Relaxed structures: P-3m1 Sc2C(01-11) on P4/ncc Sr3SiO5(101)

4 cells of Sc2C(01-11) on 1 of Sr3SiO5(101), with [2-1-10] along [010]; the film is strained by +3.9% and +1.1% in the plane and −1.0% along its normal. The learned potential PET-MAD placed the film on the substrate, for up to three pairs of terminations. DFT then relaxed up to 6 Å on each side of the interface, with the rest of the substrate held and the rest of the film rigid, and the same atoms of each slab alone.

The interface (20 C, 70 O, 40 Sc, 14 Si and 42 Sr atoms), relaxed in r2SCAN+rVV10:
186
Lattice="6.9025 0 0 0 12.8065 0 0 0 44.8" pbc="T T F"
O 3.534 3.871 6.681
O 4.79 8.494 6.921
O 1.488 1.2 7.053
Sr 1.462 4.569 7.207
O 2.409 6.963 7.512
Sr 4.686 11.008 7.554
O 5.939 0.323 7.673
Sr 3.76 1.854 7.751
Si 3.482 8.158 7.844
Si 0.165 1.524 7.916
O 6.424 3.02 7.898
Sr 4.738 5.146 8.088
Sr 0.108 8.036 8.111
O 2.616 9.567 8.051
Sr 1.379 11.719 8.321
O 6.867 5.875 9.154
O 3.454 12.253 9.158
O 4.155 7.676 9.277
O 2.54 3.96 9.406
O 0.629 1.247 9.487
O 5.985 10.261 9.473
Sr 2.205 6.45 10.339
Sr 5.593 0.062 10.392
O 4.439 2.294 10.471
O 0.827 8.516 10.477
Sr 0.039 3.459 10.606
Si 3.406 3.544 10.724
Sr 3.406 9.89 10.704
Si 0.044 9.915 10.769
O 1.066 11.172 10.854
O 4.243 4.891 11.126
Sr 5.581 6.952 11.131
Sr 2.171 0.564 11.184
O 2.375 3.058 11.896
O 3.451 7.875 12.051
O 6.178 9.651 12.192
O 4.176 12.027 12.214
O 0 0.997 12.355
O 1.076 5.813 12.509
Sr 4.731 1.924 13.281
O 6.178 3.948 13.286
Sr 1.28 8.327 13.281
Sr 3.451 5.429 13.616
O 2.375 10.541 13.582
Si 0 5.366 13.656
O 5.826 6.595 13.731
Sr 0 11.706 13.697
Si 3.451 11.769 13.656
O 2.726 0.381 14.027
Sr 1.28 2.405 14.032
Sr 4.731 8.808 14.032
O 4.527 11.322 14.803
O 3.451 3.332 14.958
O 0.725 5.108 15.099
O 2.726 7.484 15.121
O 0 9.26 15.262
O 5.826 1.27 15.417
Sr 5.623 3.784 16.188
Sr 2.172 10.187 16.188
O 0.725 12.211 16.193
Sr 3.451 0.886 16.523
O 4.527 5.997 16.489
Si 0 0.823 16.563
O 1.076 2.051 16.638
Sr 0 7.163 16.604
Si 3.451 7.226 16.563
Sr 2.172 4.265 16.939
O 4.176 8.644 16.934
Sr 5.623 10.668 16.939
O 2.375 6.779 17.71
O 3.451 11.595 17.865
O 6.178 0.565 18.006
O 4.176 2.941 18.028
O 0 4.717 18.169
O 1.076 9.534 18.324
Sr 4.731 5.644 19.095
O 6.178 7.668 19.1
Sr 1.28 12.048 19.095
O 2.375 1.454 19.396
Sr 3.451 9.15 19.43
Sr 0 2.62 19.511
Si 3.451 2.683 19.47
Si 0 9.086 19.47
O 5.826 10.315 19.545
O 2.726 4.101 19.841
Sr 1.28 6.125 19.846
Sr 4.731 12.528 19.846
O 4.527 2.236 20.617
O 3.451 7.052 20.772
O 0.725 8.828 20.913
O 2.726 11.204 20.935
O 0.015 0.204 21.078
O 5.774 5.013 21.326
O 0.741 3.181 21.901
Sr 2.134 1.139 21.983
Sr 5.615 7.514 22.051
Sr 3.382 4.615 22.272
Si 0.02 4.555 22.392
O 4.481 9.701 22.376
Sr 6.883 10.912 22.382
Si 3.472 10.982 22.369
O 1.062 5.814 22.472
O 4.255 12.392 22.64
Sr 5.673 1.612 22.741
Sr 2.231 8.026 22.739
O 2.367 10.71 23.537
O 3.369 2.489 23.69
O 4.101 6.568 23.765
O 6.326 4.217 23.883
O 0.047 8.432 24.08
O 0.916 0.735 24.188
O 6.338 11.438 24.776
Sr 3.362 0.144 24.986
Sr 1.27 3.024 25.132
Sr 4.963 9.48 25.183
Si 6.828 0.071 25.333
O 2.416 5.2 25.315
Sr 0.142 6.327 25.28
Si 3.556 6.375 25.295
O 5.611 1.18 25.493
Sr 4.552 3.535 25.487
Sr 1.379 9.883 25.625
O 2.964 7.837 25.746
O 4.793 5.928 26.26
O 0.767 12.704 26.73
Sc 5.34 1.56 27.767
C 3.519 2.928 27.842
O 0.283 6.095 27.804
C 0.117 3.067 27.89
Sc 3.511 8.078 27.907
Sc 1.796 1.486 28.027
C 5.316 9.454 27.98
Sc 1.803 4.666 28.221
Sc 5.463 4.866 28.242
C 1.863 9.551 28.165
Sc 3.624 11.081 28.35
Sc 0.142 8.035 28.358
Sc 0.113 11.154 28.356
Sc 3.616 3.046 30.137
Sc 0.124 2.986 30.237
Sc 5.308 9.434 30.353
Sc 1.888 9.464 30.402
C 1.855 4.494 30.477
C 5.355 4.527 30.473
C 0.131 10.938 30.562
C 3.621 10.934 30.563
Sc 0.176 6.027 30.823
Sc 3.603 6.059 30.753
Sc 1.862 12.491 30.844
Sc 5.337 12.497 30.8
Sc 1.88 4.354 32.766
Sc 5.331 4.354 32.766
Sc 0.154 10.757 32.766
Sc 3.605 10.757 32.766
C 0.154 5.88 33.049
C 3.605 5.88 33.049
C 1.88 12.284 33.049
C 5.331 12.284 33.049
Sc 0.154 1.003 33.333
Sc 3.605 1.003 33.333
Sc 1.88 7.407 33.333
Sc 5.331 7.407 33.333
Sc 0.152 5.712 35.316
Sc 3.603 5.712 35.316
Sc 1.878 12.115 35.316
Sc 5.329 12.115 35.316
C 0.151 0.827 35.564
C 3.602 0.827 35.564
C 1.877 7.231 35.564
C 5.328 7.231 35.564
Sc 1.88 2.38 35.756
Sc 5.331 2.38 35.756
Sc 0.154 8.783 35.756
Sc 3.606 8.783 35.756
Sc 0.151 0.777 37.789
Sc 3.603 0.777 37.789
Sc 1.877 7.18 37.789
Sc 5.328 7.18 37.789
C 1.874 2.319 37.972
C 5.326 2.319 37.972
C 0.149 8.722 37.972
C 3.6 8.722 37.972
Sc 0.151 3.703 38.187
Sc 3.602 3.703 38.187
Sc 1.877 10.107 38.187
Sc 5.328 10.107 38.187

The strained slab of P-3m1 Sc2C(01-11) alone (20 C and 40 Sc atoms), relaxed in r2SCAN+rVV10:
60
Lattice="6.9025 0 0 0 12.8065 0 0 0 24" pbc="T T F"
Sc 1.909 1.698 6.883
Sc 5.361 1.698 6.883
Sc 0.184 8.101 6.883
Sc 3.635 8.101 6.883
C 0.185 3.084 7.1
C 3.636 3.084 7.1
C 1.91 9.487 7.1
C 5.362 9.487 7.1
Sc 1.911 4.658 7.264
Sc 5.362 4.658 7.264
Sc 0.185 11.061 7.264
Sc 3.637 11.061 7.264
Sc 0.186 3.036 9.3
Sc 3.637 3.036 9.3
Sc 1.911 9.44 9.3
Sc 5.362 9.44 9.3
C 1.912 4.553 9.488
C 5.363 4.553 9.488
C 0.186 10.956 9.488
C 3.637 10.956 9.488
Sc 0.186 6.103 9.737
Sc 3.638 6.103 9.737
Sc 1.912 12.506 9.737
Sc 5.363 12.506 9.737
Sc 1.912 4.416 11.715
Sc 5.364 4.416 11.715
Sc 0.187 10.819 11.715
Sc 3.638 10.819 11.715
C 0.186 5.943 11.999
C 3.638 5.943 11.999
C 1.912 12.346 11.999
C 5.363 12.346 11.999
Sc 0.186 1.066 12.282
Sc 3.638 1.066 12.282
Sc 1.912 7.469 12.282
Sc 5.363 7.469 12.282
Sc 0.185 5.774 14.266
Sc 3.636 5.774 14.266
Sc 1.91 12.177 14.266
Sc 5.362 12.177 14.266
C 0.183 0.89 14.514
C 3.635 0.89 14.514
C 1.909 7.293 14.514
C 5.36 7.293 14.514
Sc 1.913 2.442 14.706
Sc 5.364 2.442 14.706
Sc 0.187 8.846 14.706
Sc 3.638 8.846 14.706
Sc 0.184 0.839 16.738
Sc 3.635 0.839 16.738
Sc 1.91 7.242 16.738
Sc 5.361 7.242 16.738
C 1.907 2.381 16.922
C 5.358 2.381 16.922
C 0.181 8.785 16.922
C 3.632 8.785 16.922
Sc 0.184 3.766 17.136
Sc 3.635 3.766 17.136
Sc 1.909 10.169 17.136
Sc 5.36 10.169 17.136

The interface (20 C, 70 O, 40 Sc, 14 Si and 42 Sr atoms), relaxed in r2SCAN+rVV10:
186
Lattice="6.9025 0 0 0 12.8065 0 0 0 44.8" pbc="T T F"
O 0.039 10.204 6.668
O 4.913 7.38 6.752
O 1.435 1.945 6.86
Sr 4.877 10.963 7.152
O 6.032 0.419 7.445
Sr 1.24 4.508 7.399
O 2.392 6.673 7.413
Sr 0.262 8.153 7.522
Si 3.61 7.797 7.625
O 3.035 9.324 7.634
Si 0.074 1.722 7.732
O 6.032 3.084 7.66
Sr 1.332 11.625 7.827
Sr 3.732 1.694 7.869
Sr 4.837 5.219 8.133
O 3.433 12.399 8.835
O 2.819 3.827 9.079
O 0.006 5.536 9.19
O 4.115 7.47 9.168
O 0.599 1.483 9.279
O 5.654 10.284 9.469
O 0.731 8.526 10.136
Sr 2.15 6.468 10.194
Sr 5.641 12.787 10.189
O 4.463 2.217 10.408
Sr 3.366 9.832 10.351
Si 6.835 9.906 10.52
O 0.984 11.162 10.482
Si 3.455 3.498 10.566
Sr 6.849 3.432 10.665
Sr 2.138 0.495 10.929
O 4.251 4.858 10.969
Sr 5.6 7.003 10.968
O 2.375 3.058 11.713
O 3.451 7.875 11.868
O 6.178 9.651 12.009
O 4.176 12.027 12.031
O 0 0.997 12.172
O 1.076 5.813 12.327
Sr 4.731 1.924 13.098
O 6.178 3.948 13.103
Sr 1.28 8.327 13.098
Sr 3.451 5.429 13.433
O 2.375 10.541 13.399
Si 0 5.366 13.474
O 5.826 6.595 13.548
Sr 0 11.706 13.514
Si 3.451 11.769 13.474
O 2.726 0.381 13.844
Sr 1.28 2.405 13.849
Sr 4.731 8.808 13.849
O 4.527 11.322 14.62
O 3.451 3.332 14.775
O 0.725 5.108 14.916
O 2.726 7.484 14.938
O 0 9.26 15.079
O 5.826 1.27 15.234
Sr 5.623 3.784 16.005
Sr 2.172 10.187 16.005
O 0.725 12.211 16.01
Sr 3.451 0.886 16.34
O 4.527 5.997 16.306
Si 0 0.823 16.381
Sr 0 7.163 16.421
Si 3.451 7.226 16.381
O 1.076 2.051 16.455
Sr 2.172 4.265 16.756
O 4.176 8.644 16.751
Sr 5.623 10.668 16.756
O 2.375 6.779 17.527
O 3.451 11.595 17.682
O 6.178 0.565 17.823
O 4.176 2.941 17.845
O 0 4.717 17.986
O 1.076 9.534 18.141
Sr 4.731 5.644 18.912
O 6.178 7.668 18.918
Sr 1.28 12.048 18.912
O 2.375 1.454 19.213
Sr 3.451 9.15 19.247
Sr 0 2.62 19.328
Si 3.451 2.683 19.288
Si 0 9.086 19.288
O 5.826 10.315 19.362
O 2.726 4.101 19.658
Sr 1.28 6.125 19.663
Sr 4.731 12.528 19.663
O 4.527 2.236 20.434
O 3.451 7.052 20.589
O 0.725 8.828 20.73
O 6.894 0.183 20.845
O 2.726 11.204 20.752
O 5.816 5.031 21.115
O 0.717 3.117 21.707
Sr 2.118 1.074 21.802
Sr 5.581 7.528 21.907
Sr 3.422 4.561 22.107
O 4.522 9.691 22.131
Si 0.007 4.493 22.2
Sr 0.023 10.908 22.215
Si 3.449 10.914 22.198
O 1.082 5.717 22.389
Sr 2.231 7.999 22.529
Sr 5.685 1.521 22.567
O 4.222 12.316 22.579
O 2.283 10.483 23.233
O 3.241 2.51 23.596
O 6.227 4.123 23.647
O 0.762 0.274 23.745
O 3.96 6.491 23.69
O 0.047 8.426 23.88
Sr 3.382 0.214 24.891
Sr 0.09 6.294 24.941
Sr 1.209 3.023 24.982
O 5.747 1.198 25.2
Si 0.149 0.208 25.273
Si 3.592 6.359 25.284
Sr 5.117 9.505 25.337
Sr 4.599 3.36 25.402
O 2.347 5.281 25.511
Sr 1.618 9.666 25.479
O 6.741 11.486 25.747
O 3.279 7.843 25.864
O 4.896 5.711 26.037
O 3.484 11.05 25.972
O 1.327 0.876 26.206
Sc 1.908 4.848 27.729
C 0.13 3.469 27.817
C 3.571 3.341 27.932
Sc 3.479 11.189 27.908
Sc 6.851 11.201 27.932
Sc 5.347 4.948 27.96
C 5.234 9.674 28.1
Sc 1.813 1.747 28.155
Sc 3.421 8.196 28.226
C 1.665 9.784 28.159
Sc 5.278 1.792 28.299
Sc 0.035 8.185 28.415
Sc 0.128 3.457 30.194
Sc 3.511 3.478 30.212
Sc 5.182 9.836 30.323
Sc 1.752 9.869 30.349
C 1.804 1.979 30.478
C 5.258 2.013 30.48
C 3.462 8.353 30.524
C 0.022 8.346 30.578
Sc 3.514 0.433 30.745
Sc 0.076 0.428 30.757
Sc 1.773 6.794 30.776
Sc 5.181 6.806 30.795
Sc 1.772 2.127 32.74
Sc 5.223 2.127 32.74
Sc 0.046 8.53 32.74
Sc 3.497 8.53 32.74
C 0.046 0.6 33.023
C 3.497 0.6 33.023
C 1.772 7.003 33.023
C 5.223 7.003 33.023
Sc 0.046 5.477 33.307
Sc 3.497 5.477 33.307
Sc 1.772 11.881 33.307
Sc 5.223 11.881 33.307
Sc 0.044 0.769 35.29
Sc 3.495 0.769 35.29
Sc 1.77 7.173 35.29
Sc 5.221 7.173 35.29
C 0.043 5.654 35.538
C 3.494 5.654 35.538
C 1.769 12.057 35.538
C 5.22 12.057 35.538
Sc 1.772 4.101 35.73
Sc 5.223 4.101 35.73
Sc 0.046 10.504 35.73
Sc 3.498 10.504 35.73
Sc 0.043 5.704 37.763
Sc 3.495 5.704 37.763
Sc 1.769 12.107 37.763
Sc 5.22 12.107 37.763
C 1.766 4.162 37.946
C 5.218 4.162 37.946
C 0.041 10.565 37.946
C 3.492 10.565 37.946
Sc 0.043 2.777 38.16
Sc 3.494 2.777 38.16
Sc 1.769 9.181 38.16
Sc 5.22 9.181 38.16
